Relaxed point defects in Ag2CdGeSe2Te2 (C2)

Each is one defect in a periodic cell, named by the atoms that it adds and removes. Nearby atoms may have rearranged, and its site needn't be the most stable one. Unless it was free, the lattice is the bulk crystal's, which may come from another functional.

Cd in place of one Se atom (Ag12Cd7Ge6Se11Te12, charge -4), relaxed in r2SCAN:
48
Lattice="-8.9352 -5.967 4.4809 -8.9352 5.967 4.4809 -8.8411 0 -8.7708" pbc="T T T"
Ag -13.353 0.461 -5.116
Se -11.093 1.617 -4.457
Se -15.556 -4.419 -4.395
Cd -8.948 0.093 -4.312
Cd -15.492 0.727 -3.401
Te -17.711 -1.006 -2.515
Te -13.376 -0.972 -2.495
Ge -11.427 -3.197 -2.056
Ge -19.935 -2.935 -2.106
Ag -15.548 -2.737 -2.12
Te -9.151 -1.599 -2.113
Ag -11.171 2.838 -2.06
Ag -19.847 2.593 -2.03
Te -17.692 4.356 -2.049
Te -13.473 4.414 -1.91
Ge -15.566 2.772 -1.805
Se -6.644 1.581 -0.281
Se -10.891 -4.758 -0.085
Ag -17.692 0.116 0.007
Cd -4.457 0.065 -0.014
Cd -13.541 0.171 0.031
Ag -8.894 0.196 0.013
Se -15.573 -4.373 0.111
Cd -22.317 -0.097 0.148
Ag -13.313 -5.743 0.244
Se -20.079 1.331 0.318
Se -11.178 1.515 0.337
Se -15.633 1.743 0.418
Te -8.896 -1.896 1.941
Te -4.461 -1.831 2.137
Ag -11.268 -3.517 2.221
Ge -15.564 -3.127 2.172
Te -13.391 -1.675 2.209
Te -17.688 -1.631 2.21
Ge -6.678 -3.201 2.298
Te -13.345 4.291 2.267
Ge -11.182 2.842 2.357
Te -8.818 4.022 2.414
Ag -15.783 2.969 2.808
Ag -6.688 2.164 2.925
Cd -8.698 0.354 3.575
Se -11.126 1.342 4.253
Se -11.146 -4.592 4.637
Ag -13.318 -0.208 4.581
Cd -17.685 -0.238 4.687
Se -15.512 1.332 4.845
Te -13.693 -1.884 6.768
Ag -17.826 -0.013 8.907

Cd in place of one Se atom (Ag12Cd7Ge6Se11Te12, charge +1, atomic moments summing to 0.6 μB), relaxed in r2SCAN:
48
Lattice="-8.9352 -5.967 4.4809 -8.9352 5.967 4.4809 -8.8411 0 -8.7708" pbc="T T T"
Se -15.552 -4.488 -4.475
Cd -15.428 1.372 -4.489
Se -11.075 1.583 -4.497
Ag -12.951 -0.16 -4.411
Cd -8.873 0.048 -4.341
Ag -17.757 -5.893 -4.168
Ge -20.039 -3.126 -2.077
Ag -15.637 -3.118 -2.133
Ge -11.125 -3.128 -2.136
Te -8.972 -1.684 -2.13
Te -13.274 -1.624 -2.127
Ge -15.502 2.78 -2.057
Te -17.659 4.297 -2.068
Te -22.22 -1.709 -1.982
Te -17.934 -1.562 -2.049
Ag -19.994 2.829 -1.999
Ag -11.13 2.877 -2.026
Te -13.422 4.38 -1.919
Se -6.69 1.377 -0.326
Se -11.106 -4.468 -0.131
Cd -4.413 0.029 -0.024
Ag -8.984 0.092 -0.035
Se -15.569 1.564 0.038
Ag -17.765 0.154 0.139
Ag -13.339 -5.789 0.211
Cd -13.42 0.028 0.164
Se -15.587 -4.43 0.258
Cd -22.268 0.008 0.289
Se -11.16 1.465 0.309
Se -20.053 1.481 0.363
Ag -6.772 2.889 1.801
Te -8.85 -1.718 2.055
Te -4.586 -1.692 2.194
Te -13.274 4.288 2.241
Ag -11.18 -3.201 2.278
Ge -6.721 -3.19 2.28
Ge -15.598 -3.109 2.261
Te -17.728 -1.631 2.258
Ge -11.153 2.793 2.31
Te -13.46 -1.649 2.411
Te -9.028 4.298 2.411
Ag -15.582 2.756 2.48
Cd -9.096 -0.154 4.306
Se -11.156 1.493 4.351
Cd -17.854 -0.042 4.567
Ag -13.363 0.029 4.635
Se -11.148 -4.47 4.701
Se -15.615 1.415 4.787

Cd in place of one Te atom (Ag12Cd7Ge6Se12Te11, charge +2), relaxed in r2SCAN:
48
Lattice="-8.9352 -5.967 4.4809 -8.9352 5.967 4.4809 -8.8411 0 -8.7708" pbc="T T T"
Te -13.303 -1.748 -6.453
Ag -13.438 0.302 -4.67
Se -15.283 -4.476 -4.511
Se -11.101 1.462 -4.546
Cd -8.868 -0.024 -4.336
Ag -17.614 -5.769 -4.185
Se -15.629 1.439 -4.039
Cd -13.561 -2.458 -3.476
Ge -11.301 -3.161 -2.273
Ag -15.979 -3.587 -2.101
Ge -20.025 -3.153 -2.071
Te -17.894 -1.657 -2.053
Te -9.171 -1.646 -2.106
Ag -11.13 2.767 -2.141
Ge -15.544 2.864 -2.088
Te -17.677 4.332 -2.148
Ag -19.874 2.663 -2.025
Te -13.407 4.315 -1.985
Se -11.145 -4.435 -0.224
Se -6.664 1.51 -0.149
Se -15.648 1.557 -0.065
Ag -8.873 0.089 0.022
Cd -22.034 -0.227 0.124
Cd -4.406 0.128 0.051
Ag -13.256 -5.903 0.203
Ag -17.674 -0.062 0.162
Se -15.544 -4.556 0.319
Se -19.892 1.333 0.297
Se -11.056 1.588 0.367
Cd -13.401 0.479 0.592
Ge -6.695 -3.135 2.191
Te -13.409 -1.737 2.233
Te -8.811 -1.655 2.171
Ge -15.6 -3.157 2.298
Ag -11.08 -3.247 2.259
Te -17.73 -1.704 2.31
Ag -6.744 2.781 2.334
Ag -15.713 2.874 2.346
Ge -11.094 2.939 2.381
Te -13.299 4.325 2.353
Te -8.969 4.449 2.38
Se -11.186 1.502 4.31
Ag -13.388 0.027 4.38
Cd -9.029 -0.02 4.443
Cd -17.881 0.048 4.51
Se -11.079 -4.485 4.703
Se -15.596 1.477 4.712
Te -13.33 -1.71 6.558

Cd in place of one Te atom (Ag12Cd7Ge6Se12Te11, charge -2), loosely relaxed in r2SCAN:
48
Lattice="-8.9352 -5.967 4.4809 -8.9352 5.967 4.4809 -8.8411 0 -8.7708" pbc="T T T"
Te -13.445 -1.566 -6.18
Se -11.163 1.562 -4.581
Cd -9.03 -0.033 -4.337
Se -15.616 1.585 -4.17
Ag -17.492 -5.463 -4.05
Se -6.599 1.138 -3.87
Se -15.125 -4.173 -3.798
Ag -13.347 0.164 -3.815
Cd -13.726 -2.22 -2.556
Ge -11.309 -3.284 -2.203
Ge -15.647 2.891 -2.152
Te -17.766 4.388 -2.204
Ge -20.112 -3.036 -2.094
Te -9.242 -1.589 -2.063
Te -17.957 -1.565 -2.041
Ag -20.128 2.836 -2.006
Te -13.401 4.226 -2.036
Ag -11.175 2.53 -1.921
Ag -16.177 -3.578 -1.495
Cd -13.37 0.101 -0.936
Se -10.928 -4.582 -0.179
Se -15.529 1.561 -0.163
Se -6.516 1.558 -0.03
Ag -8.764 0.173 0.116
Cd -22.114 0.013 0.249
Ag -17.557 -0.03 0.302
Cd -4.319 -0.023 0.267
Se -19.806 1.346 0.273
Se -11.177 1.329 0.468
Te -13.492 -1.601 1.811
Ag -11.128 -3.02 2.138
Te -8.692 -1.723 2.139
Ag -15.814 2.978 2.076
Ge -6.585 -3.505 2.21
Te -17.751 -1.894 2.289
Ge -11.171 2.871 2.34
Ag -6.783 3.038 2.28
Ge -15.494 -3.182 2.377
Te -13.311 4.36 2.378
Te -9.089 4.542 2.397
Ag -13.386 -0.045 4.11
Se -15.508 1.507 4.212
Cd -8.954 -0.017 4.312
Se -11.169 1.514 4.334
Cd -17.604 -0.022 4.414
Ag -22.021 0.002 4.624
Se -11.111 -4.341 4.659
Te -13.351 -1.435 6.551

Cd in place of one Te atom (Ag12Cd7Ge6Se12Te11, charge +1, atomic moments summing to 0.6 μB), relaxed in r2SCAN:
48
Lattice="-8.9352 -5.967 4.4809 -8.9352 5.967 4.4809 -8.8411 0 -8.7708" pbc="T T T"
Te -13.337 -1.671 -6.363
Se -15.395 -4.491 -4.483
Ag -13.431 0.295 -4.462
Se -11.081 1.468 -4.534
Ag -17.658 -5.806 -4.256
Cd -8.856 -0.036 -4.346
Se -15.658 1.5 -4.086
Cd -13.536 -1.633 -2.327
Ge -11.239 -3.195 -2.208
Te -17.724 4.333 -2.169
Ag -15.842 -3.406 -2.147
Ge -20.037 -3.187 -2.089
Te -9.068 -1.697 -2.119
Ag -19.984 2.717 -2.063
Ag -11.11 2.771 -2.109
Ge -15.593 2.866 -2.101
Te -13.429 4.297 -2.059
Te -17.931 -1.638 -2.028
Se -11.047 -4.54 -0.193
Se -6.622 1.475 -0.224
Se -15.631 1.557 -0.074
Cd -13.427 0.141 0.033
Ag -8.835 0.058 0.013
Ag -13.246 -5.921 0.13
Cd -22.151 -0.127 0.093
Cd -4.411 -0.014 0.089
Se -15.523 -4.537 0.241
Ag -17.745 0.043 0.154
Se -19.982 1.388 0.278
Se -11.112 1.44 0.279
Ag -11.101 -3.271 2.22
Ge -15.561 -3.168 2.241
Te -13.406 -1.694 2.162
Te -8.803 -1.678 2.177
Ag -6.74 2.786 2.214
Ge -6.655 -3.13 2.278
Te -17.696 -1.695 2.268
Ge -11.153 2.825 2.278
Te -13.293 4.299 2.284
Ag -15.645 2.815 2.403
Te -9.024 4.332 2.356
Se -11.188 1.484 4.278
Ag -13.356 -0.004 4.355
Cd -9.012 -0.036 4.437
Cd -17.763 -0.028 4.54
Se -11.12 -4.508 4.676
Se -15.545 1.468 4.774
Te -13.326 -1.707 6.553

Cd in place of one Ag atom (Ag11Cd7Ge6Se12Te12, charge +1), relaxed in r2SCAN:
48
Lattice="-8.9352 -5.967 4.4809 -8.9352 5.967 4.4809 -8.8411 0 -8.7708" pbc="T T T"
Te -13.426 -1.666 -6.462
Se -15.534 -4.479 -4.506
Se -11.102 1.48 -4.545
Cd -8.879 0.041 -4.294
Ag -13.334 0.093 -4.325
Se -15.571 1.47 -4.116
Te -13.243 -1.64 -2.185
Ge -11.123 -3.137 -2.149
Te -8.982 -1.667 -2.079
Ag -20.06 2.769 -2.076
Ge -15.536 2.804 -2.122
Ag -11.11 2.786 -2.113
Te -17.709 4.288 -2.078
Te -13.427 4.307 -2.056
Ag -15.539 -3.177 -2.049
Ge -19.991 -3.134 -2.042
Te -17.858 -1.668 -2.016
Se -6.67 1.491 -0.152
Se -11.136 -4.478 -0.15
Se -15.576 1.492 -0.115
Cd -4.496 -0.04 0.027
Ag -13.353 -5.872 0.093
Cd -13.362 0.001 0.092
Ag -17.796 0.095 0.132
Ag -8.902 0.097 0.063
Cd -22.233 -0.035 0.154
Se -15.581 -4.491 0.331
Se -20.04 1.48 0.334
Se -11.134 1.485 0.299
Ge -6.723 -3.133 2.224
Te -8.85 -1.655 2.198
Te -13.283 4.313 2.225
Ag -11.17 -3.179 2.256
Ge -15.59 -3.138 2.326
Te -17.728 -1.66 2.257
Ag -15.602 2.787 2.318
Ge -11.175 2.805 2.305
Ag -6.651 2.771 2.276
Te -8.998 4.282 2.255
Te -13.468 -1.647 2.36
Se -11.147 1.475 4.3
Cd -8.934 -5.922 4.477
Cd -17.852 0.04 4.482
Cd -8.945 -0.026 4.483
Ag -13.381 0.093 4.515
Se -11.182 -4.487 4.686
Se -15.616 1.474 4.726
Te -13.285 -1.659 6.638

Cd in place of one Ge atom (Ag12Cd7Ge5Se12Te12, charge -2), loosely relaxed in r2SCAN:
48
Lattice="-8.9352 -5.967 4.4809 -8.9352 5.967 4.4809 -8.8411 0 -8.7708" pbc="T T T"
Se -15.612 -4.42 -4.481
Ag -13.328 0.033 -4.26
Cd -8.96 -0.007 -4.297
Se -11.117 1.392 -4.322
Cd -17.701 0.018 -4.226
Se -15.5 1.538 -4.133
Cd -20.026 -3.177 -2.086
Ge -11.1 -3.161 -2.143
Te -13.251 -1.731 -2.148
Te -8.955 -1.714 -2.066
Ag -20.016 2.809 -2.058
Ag -11.12 2.752 -2.069
Ge -15.535 2.855 -2.118
Te -17.677 4.342 -2.137
Te -13.413 4.359 -2.079
Ag -15.603 -3.161 -2.02
Te -17.768 -1.527 -1.994
Se -6.651 1.445 -0.19
Se -11.124 -4.51 -0.148
Se -15.513 1.516 -0.118
Cd -4.396 -0.027 -0.029
Ag -8.901 0.089 0.049
Ag -13.375 -5.879 0.105
Cd -22.345 0.038 0.103
Cd -13.357 -0.028 0.075
Ag -17.77 0.148 0.16
Se -15.616 -4.52 0.35
Se -20.048 1.469 0.348
Se -11.145 1.457 0.301
Ag -11.145 -3.211 2.236
Te -8.844 -1.602 2.222
Ag -6.659 2.805 2.203
Te -13.309 4.252 2.206
Ge -15.595 -3.144 2.324
Ge -6.732 -3.119 2.269
Te -17.725 -1.644 2.276
Te -4.587 -1.644 2.287
Ag -15.601 2.729 2.323
Ge -11.16 2.802 2.303
Te -9.007 4.23 2.286
Te -13.464 -1.647 2.359
Se -11.132 1.468 4.296
Ag -8.939 -5.939 4.421
Se -11.163 -4.604 4.455
Ag -13.4 0.146 4.497
Cd -17.85 -0.019 4.56
Se -15.673 1.506 4.748
Te -13.436 -1.518 6.646

Ge in place of one Se atom (Ag12Cd6Ge7Se11Te12, charge -2), relaxed in r2SCAN:
48
Lattice="-8.9352 -5.967 4.4809 -8.9352 5.967 4.4809 -8.8411 0 -8.7708" pbc="T T T"
Ag -13.446 0.526 -5.15
Se -11.04 1.42 -4.556
Se -15.519 -4.491 -4.472
Cd -8.771 -0.05 -4.337
Ge -15.556 1.035 -3.815
Te -13.806 -0.858 -2.607
Ag -15.549 -2.996 -2.155
Te -17.62 4.314 -2.157
Te -9.108 -1.621 -2.08
Ag -11.124 2.721 -2.102
Ge -20.009 -3.16 -2.032
Ge -11.483 -3.002 -2.042
Te -17.979 -1.619 -1.994
Ag -19.844 2.683 -1.96
Ge -15.532 2.707 -2.019
Te -13.418 4.292 -2.016
Se -6.585 1.575 -0.194
Se -10.987 -4.58 -0.105
Cd -4.414 0.045 0.006
Ag -8.808 0.147 0.021
Cd -13.59 0.161 -0.026
Ag -13.272 -5.845 0.107
Se -15.514 -4.448 0.185
Cd -22.209 -0.04 0.167
Ag -17.803 0.136 0.198
Se -15.701 1.738 0.195
Se -11.16 1.401 0.342
Se -20.07 1.483 0.412
Ag -11.131 -3.26 2.202
Ge -15.543 -3.157 2.232
Te -4.457 -1.806 2.159
Te -8.808 -1.664 2.16
Te -13.42 -1.645 2.163
Te -13.202 4.316 2.245
Ge -6.682 -3.16 2.29
Te -17.707 -1.706 2.278
Ge -11.113 2.754 2.328
Te -8.822 4.027 2.386
Ag -15.638 2.986 2.654
Ag -6.433 2.452 2.762
Se -11.229 1.423 4.326
Ag -13.444 -0.029 4.4
Cd -9.008 -0.036 4.468
Se -11.112 -4.465 4.681
Cd -17.829 -0.168 4.661
Se -15.638 1.401 4.812
Te -13.334 -1.684 6.626
Ag -17.849 0.006 8.872

Ge in place of one Se atom (Ag12Cd6Ge7Se11Te12, charge -1, atomic moments summing to 0.6 μB), relaxed in r2SCAN:
48
Lattice="-8.9352 -5.967 4.4809 -8.9352 5.967 4.4809 -8.8411 0 -8.7708" pbc="T T T"
Ag -13.377 0.514 -5.111
Se -11 1.499 -4.585
Se -15.517 -4.494 -4.468
Cd -8.756 -0.018 -4.337
Ge -15.502 1.039 -3.726
Te -13.886 -0.852 -2.579
Ag -15.609 -3.049 -2.157
Ge -20.005 -3.129 -2.085
Ge -11.48 -3.006 -2.063
Te -9.118 -1.62 -2.105
Ag -11.108 2.732 -2.08
Te -17.653 4.322 -2.147
Te -17.976 -1.553 -2.038
Te -13.433 4.255 -2.029
Ag -19.875 2.696 -1.914
Ge -15.58 2.735 -1.932
Se -6.581 1.577 -0.2
Se -10.992 -4.572 -0.13
Cd -4.403 0.061 -0.023
Cd -13.572 0.186 0.005
Ag -8.799 0.158 -0.019
Ag -13.253 -5.876 0.078
Se -15.486 -4.44 0.189
Cd -22.221 -0.049 0.173
Ag -17.788 0.132 0.206
Se -15.705 1.735 0.25
Se -11.148 1.395 0.349
Se -20.071 1.449 0.417
Te -8.797 -1.689 2.087
Ag -11.137 -3.26 2.178
Ge -15.531 -3.14 2.232
Te -4.467 -1.775 2.151
Te -13.409 -1.629 2.179
Te -13.213 4.315 2.237
Ge -6.666 -3.177 2.284
Te -17.703 -1.707 2.271
Ge -11.128 2.757 2.328
Te -8.844 4.043 2.376
Ag -15.649 3.002 2.692
Ag -6.544 2.375 2.758
Cd -9.007 -0.066 4.338
Se -11.19 1.438 4.35
Ag -13.385 -0.068 4.472
Cd -17.811 -0.15 4.635
Se -11.096 -4.457 4.657
Se -15.597 1.385 4.813
Te -13.408 -1.771 6.666
Ag -17.838 0.003 8.874

Ge in place of one Te atom (Ag12Cd6Ge7Se12Te11, charge -2), relaxed in r2SCAN:
48
Lattice="-8.9352 -5.967 4.4809 -8.9352 5.967 4.4809 -8.8411 0 -8.7708" pbc="T T T"
Se -15.518 -4.462 -4.54
Se -11.132 1.427 -4.538
Ag -17.759 -5.839 -4.28
Cd -17.746 0.001 -4.261
Cd -8.878 -0.005 -4.275
Ag -13.28 -0.017 -4.191
Se -15.522 1.484 -4.093
Ge -13.36 -1.639 -2.308
Ge -11.348 -2.947 -2.181
Ag -15.386 -3.091 -2.055
Te -22.145 -1.66 -2.085
Te -8.994 -1.709 -2.086
Ag -11.124 2.705 -2.091
Ge -15.559 2.818 -2.074
Te -17.68 4.349 -2.129
Te -13.423 4.317 -2.064
Ge -19.981 -3.142 -2.05
Te -17.802 -1.695 -2.026
Ag -20.006 2.79 -1.995
Se -11.138 -4.418 -0.167
Cd -13.321 -0.251 -0.185
Se -15.507 1.475 -0.094
Se -6.679 1.46 -0.129
Cd -4.437 -0.005 0.012
Ag -8.966 0.093 0.018
Ag -13.328 -5.843 0.092
Ag -17.757 0.099 0.113
Cd -22.208 0.047 0.157
Se -15.592 -4.471 0.35
Se -11.201 1.436 0.334
Se -19.993 1.479 0.367
Ag -11.175 -3.183 2.238
Ge -6.695 -3.152 2.218
Te -8.82 -1.636 2.205
Te -13.261 4.31 2.226
Te -17.752 -1.668 2.277
Te -4.572 -1.647 2.281
Ag -15.592 2.788 2.309
Ge -11.122 2.813 2.296
Ag -6.704 2.78 2.269
Te -9.002 4.335 2.33
Ge -15.594 -3.141 2.362
Te -13.496 -1.623 2.356
Se -11.131 1.492 4.325
Cd -17.93 0.033 4.529
Ag -13.371 0.076 4.536
Se -11.167 -4.46 4.667
Se -15.638 1.45 4.707

Ge in place of one Te atom (Ag12Cd6Ge7Se12Te11, charge -1, atomic moments summing to 0.6 μB), relaxed in r2SCAN:
48
Lattice="-8.9352 -5.967 4.4809 -8.9352 5.967 4.4809 -8.8411 0 -8.7708" pbc="T T T"
Te -13.387 -1.659 -6.38
Se -15.547 -4.553 -4.556
Se -11.112 1.445 -4.532
Cd -17.775 -0.033 -4.256
Cd -8.848 0.015 -4.288
Ag -13.35 0.033 -4.127
Se -15.566 1.491 -4.08
Ge -13.409 -1.746 -2.258
Ag -15.476 -3.164 -2.165
Ge -11.317 -3.019 -2.147
Te -9.012 -1.707 -2.103
Ge -15.566 2.84 -2.072
Ag -11.108 2.772 -2.099
Te -17.69 4.346 -2.117
Ge -20.024 -3.151 -2.047
Te -17.852 -1.714 -2.001
Ag -19.989 2.766 -2.001
Te -13.427 4.327 -2.047
Cd -13.252 -0.044 -0.314
Se -6.653 1.498 -0.164
Se -11.137 -4.429 -0.14
Se -15.508 1.486 -0.094
Ag -8.897 0.061 0.016
Ag -13.324 -5.875 0.147
Cd -4.456 -0.014 0.089
Ag -17.749 0.113 0.12
Cd -22.201 0.018 0.16
Se -15.568 -4.46 0.307
Se -11.111 1.474 0.317
Se -20.001 1.465 0.372
Te -8.803 -1.653 2.207
Te -13.482 -1.564 2.195
Ge -6.68 -3.165 2.262
Ge -15.564 -3.117 2.313
Ag -11.188 -3.139 2.276
Te -17.721 -1.646 2.272
Ag -15.613 2.774 2.322
Ge -11.129 2.817 2.312
Ag -6.708 2.793 2.266
Te -13.277 4.3 2.286
Te -9.014 4.334 2.316
Se -11.14 1.483 4.327
Ag -8.975 -5.878 4.49
Ag -13.362 0.028 4.457
Cd -17.886 0.052 4.521
Se -11.189 -4.463 4.689
Se -15.592 1.465 4.733
Te -13.313 -1.652 6.659

Ge in place of one Ag atom (Ag11Cd6Ge7Se12Te12, charge +3), loosely relaxed in r2SCAN:
48
Lattice="-8.9352 -5.967 4.4809 -8.9352 5.967 4.4809 -8.8411 0 -8.7708" pbc="T T T"
Te -13.475 -1.707 -6.402
Se -15.732 -4.621 -4.465
Se -11.113 1.493 -4.524
Cd -17.775 -0.059 -4.282
Ag -13.334 0.109 -4.317
Cd -8.868 0.139 -4.255
Ge -17.778 5.923 -4.287
Se -15.582 1.481 -4.166
Ge -11.152 -3.125 -2.194
Te -13.281 -1.642 -2.2
Ge -15.501 2.784 -2.176
Te -8.988 -1.683 -2.146
Ag -20.057 2.811 -2.093
Ag -11.114 2.783 -2.076
Te -17.711 4.38 -2.132
Ag -15.529 -3.244 -2.047
Ge -19.884 -3.13 -2.002
Te -17.787 -1.646 -1.973
Te -13.425 4.309 -2.035
Se -11.166 -4.453 -0.187
Se -15.617 1.496 -0.16
Se -6.647 1.528 -0.105
Cd -4.543 -0.116 0.044
Ag -8.869 0.097 -0.022
Ag -13.345 -5.867 0.105
Cd -22.217 -0.127 0.131
Cd -13.349 0.017 0.09
Ag -17.833 0.098 0.209
Se -20.083 1.489 0.28
Se -11.086 1.504 0.349
Se -15.552 -4.474 0.371
Ag -11.173 -3.219 2.249
Ge -6.815 -3.116 2.182
Te -8.908 -1.622 2.154
Te -13.299 4.309 2.217
Te -17.736 -1.658 2.328
Ag -15.611 2.78 2.281
Ag -6.65 2.825 2.283
Te -8.993 4.393 2.326
Ge -15.573 -3.11 2.356
Te -13.437 -1.64 2.368
Ge -11.216 2.786 2.374
Se -11.129 1.47 4.354
Ag -13.377 0.104 4.508
Cd -17.858 0.156 4.452
Se -10.986 -4.617 4.618
Se -15.597 1.49 4.712
Te -13.213 -1.712 6.569

Ge in place of one Ag atom (Ag11Cd6Ge7Se12Te12, charge +1), relaxed in r2SCAN:
48
Lattice="-8.9352 -5.967 4.4809 -8.9352 5.967 4.4809 -8.8411 0 -8.7708" pbc="T T T"
Te -13.228 -1.754 -6.484
Se -11.115 1.531 -4.551
Se -15.563 -4.499 -4.48
Cd -8.956 0.004 -4.316
Ag -13.285 0.065 -4.321
Se -15.538 1.475 -4.132
Ag -11.145 2.883 -2.191
Ag -15.586 -3.181 -2.058
Ge -20.015 -3.099 -2.069
Te -8.965 -1.667 -2.066
Te -13.272 -1.639 -2.149
Ge -19.996 2.376 -2.086
Ge -15.608 2.772 -2.107
Te -17.849 4.235 -2.146
Ge -11.13 -3.092 -1.965
Te -17.883 -1.62 -2.028
Te -13.534 4.334 -2.023
Se -6.651 1.475 -0.176
Se -15.632 1.474 -0.098
Se -11.115 -4.444 0.007
Cd -4.419 0 0.003
Ag -8.921 0.13 0.034
Ag -13.356 -5.818 0.106
Cd -13.392 0.027 0.096
Ag -17.902 0.128 0.111
Se -11.154 1.508 0.147
Cd -22.289 -0.019 0.181
Se -15.634 -4.504 0.319
Se -20.097 1.528 0.515
Ge -11.136 2.868 2.121
Te -8.701 -1.615 2.174
Ag -6.661 2.785 2.221
Te -13.281 4.326 2.21
Ge -6.635 -3.195 2.274
Ge -15.59 -3.131 2.31
Te -13.444 -1.654 2.342
Te -17.71 -1.614 2.267
Ag -15.579 2.78 2.321
Te -8.983 4.304 2.299
Ag -11.062 -3.114 2.387
Se -11.134 1.477 4.079
Ag -8.98 -5.902 4.469
Cd -17.827 0.024 4.547
Cd -8.909 -0.013 4.456
Ag -13.365 0.096 4.495
Se -11.162 -4.46 4.716
Se -15.584 1.482 4.734
Te -13.302 -1.611 6.652

Ge in place of one Ag atom (Ag11Cd6Ge7Se12Te12, charge +2, atomic moments summing to 0.7 μB), relaxed in r2SCAN:
48
Lattice="-8.9352 -5.967 4.4809 -8.9352 5.967 4.4809 -8.8411 0 -8.7708" pbc="T T T"
Te -13.44 -1.663 -6.446
Se -15.532 -4.526 -4.495
Se -11.114 1.495 -4.516
Ag -13.333 0.105 -4.316
Cd -8.88 0.089 -4.313
Se -15.579 1.464 -4.142
Ge -11.123 -3.127 -2.163
Te -13.259 -1.651 -2.201
Ge -15.513 2.793 -2.157
Te -17.709 4.334 -2.153
Ag -15.542 -3.212 -2.05
Te -8.978 -1.665 -2.136
Ag -20.069 2.798 -2.103
Ag -11.111 2.787 -2.074
Ge -19.972 -3.132 -2.012
Te -17.843 -1.674 -1.996
Te -13.425 4.315 -2.049
Se -11.145 -4.445 -0.148
Se -15.589 1.502 -0.139
Se -6.695 1.522 -0.125
Cd -4.573 -0.075 0.017
Ag -8.897 0.068 0.018
Ag -13.339 -5.861 0.096
Cd -22.17 -0.066 0.146
Cd -13.362 -0.004 0.078
Ag -17.799 0.092 0.163
Se -20.023 1.506 0.304
Se -11.116 1.476 0.319
Se -15.569 -4.485 0.352
Ge -6.736 -3.129 2.211
Te -8.864 -1.662 2.182
Te -13.29 4.307 2.212
Ag -11.163 -3.21 2.324
Ge -15.597 -3.118 2.34
Te -17.741 -1.644 2.301
Ag -15.608 2.782 2.306
Ge -11.203 2.778 2.336
Ag -6.637 2.796 2.29
Te -9.001 4.309 2.298
Te -13.456 -1.654 2.353
Se -11.139 1.456 4.326
Ge -8.927 -5.918 4.454
Cd -8.94 -0.06 4.484
Cd -17.86 0.098 4.491
Ag -13.383 0.092 4.491
Se -11.171 -4.564 4.71
Se -15.604 1.476 4.725
Te -13.263 -1.663 6.61

Ge in place of one Cd atom (Ag12Cd5Ge7Se12Te12, charge +2), relaxed in r2SCAN:
48
Lattice="-8.9352 -5.967 4.4809 -8.9352 5.967 4.4809 -8.8411 0 -8.7708" pbc="T T T"
Se -11.117 1.497 -4.591
Se -15.56 -4.464 -4.464
Ag -13.37 0.074 -4.391
Ag -17.782 -5.886 -4.281
Cd -8.902 -0.001 -4.3
Se -15.757 1.351 -4.135
Te -13.234 -1.606 -2.191
Ag -11.131 2.786 -2.158
Ge -20.077 -3.149 -2.118
Ag -15.559 -3.131 -2.055
Ge -11.12 -3.127 -2.101
Te -17.887 -1.563 -2.108
Te -13.495 4.23 -2.068
Te -17.757 4.33 -2.127
Te -8.963 -1.671 -2.039
Ag -19.986 2.7 -2.013
Ge -15.666 2.814 -2.032
Se -6.664 1.476 -0.215
Se -11.134 -4.466 -0.089
Se -15.591 1.481 -0.063
Cd -4.451 0.007 -0.013
Ag -13.36 -5.901 0.092
Cd -13.362 0.004 0.094
Ag -17.814 0.112 0.105
Ag -8.9 0.109 0.076
Cd -22.287 0.001 0.209
Se -11.123 1.476 0.245
Se -15.593 -4.486 0.28
Se -20.062 1.46 0.406
Te -17.754 -1.659 2.215
Ag -6.715 2.73 2.224
Ge -11.051 2.825 2.209
Te -13.219 4.258 2.24
Ge -6.626 -3.154 2.309
Ge -15.601 -3.127 2.285
Ag -11.153 -3.119 2.273
Te -4.49 -1.689 2.25
Te -8.804 -1.54 2.29
Te -8.958 4.335 2.306
Te -13.484 -1.612 2.374
Ag -15.57 2.794 2.358
Se -10.966 1.359 4.288
Cd -17.843 0.005 4.486
Ge -8.946 -0.042 4.478
Ag -13.358 0.094 4.573
Se -11.159 -4.464 4.653
Se -15.618 1.5 4.774
Te -13.359 -1.663 6.692
